Relaxed structures from a DFT study of the Al vacancy on Al/Zr-terminated CrB-type ZrAl(001)

They can include metastable forms and reference structures, such as a clean host or a free molecule. Learned potentials proposed many of the starting structures, and made any amorphous part.

A slab (Al29Zr30), relaxed in r2SCAN with the first 24 atoms held:
59
Lattice="0 10.9038 0 -10.1082 0 0 0 0 24" pbc="T T F"
Al -8.424 0.775 6.5
Al -5.054 0.775 6.5
Al -1.685 0.775 6.5
Zr -8.424 3.716 6.5
Zr -5.054 3.716 6.5
Zr -1.685 3.716 6.5
Al -6.739 6.227 6.5
Al -3.369 6.227 6.5
Al 0 6.227 6.5
Zr -6.739 9.167 6.5
Zr -3.369 9.167 6.5
Zr 0 9.167 6.5
Zr -6.739 1.736 8.638
Zr -3.369 1.736 8.638
Zr 0 1.736 8.638
Al -6.739 4.677 8.638
Al -3.369 4.677 8.638
Al 0 4.677 8.638
Zr -8.424 7.188 8.638
Zr -5.054 7.188 8.638
Zr -1.685 7.188 8.638
Al -8.424 10.129 8.638
Al -5.054 10.129 8.638
Al -1.685 10.129 8.638
Zr -1.685 3.679 10.745
Zr -6.739 9.108 10.734
Al -8.409 0.763 10.777
Al -5.069 0.763 10.777
Al -1.685 0.773 10.78
Zr -8.403 3.685 10.777
Zr -5.074 3.685 10.776
Al -10.078 6.212 10.757
Al -6.739 6.206 10.792
Al -3.399 6.212 10.757
Zr -10.102 9.135 10.763
Zr -3.376 9.135 10.763
Al -3.338 4.674 12.848
Al -0.031 4.674 12.848
Zr -1.685 7.211 12.851
Al -8.367 10.1 12.868
Al -5.111 10.1 12.868
Al -1.685 10.132 12.865
Zr -10.083 1.687 12.981
Zr -3.394 1.687 12.981
Zr -6.739 1.766 12.964
Al -6.739 4.729 12.96
Zr -8.453 7.146 12.971
Zr -5.024 7.146 12.971
Zr -8.509 3.639 14.845
Zr -4.969 3.639 14.846
Zr -1.685 3.6 14.842
Zr -6.739 8.983 14.892
Zr -10.096 9.086 14.855
Zr -3.381 9.086 14.855
Al -8.323 0.582 15.134
Al -5.155 0.582 15.134
Al -1.685 0.579 15.137
Al -3.187 6.099 15.118
Al -0.182 6.099 15.118
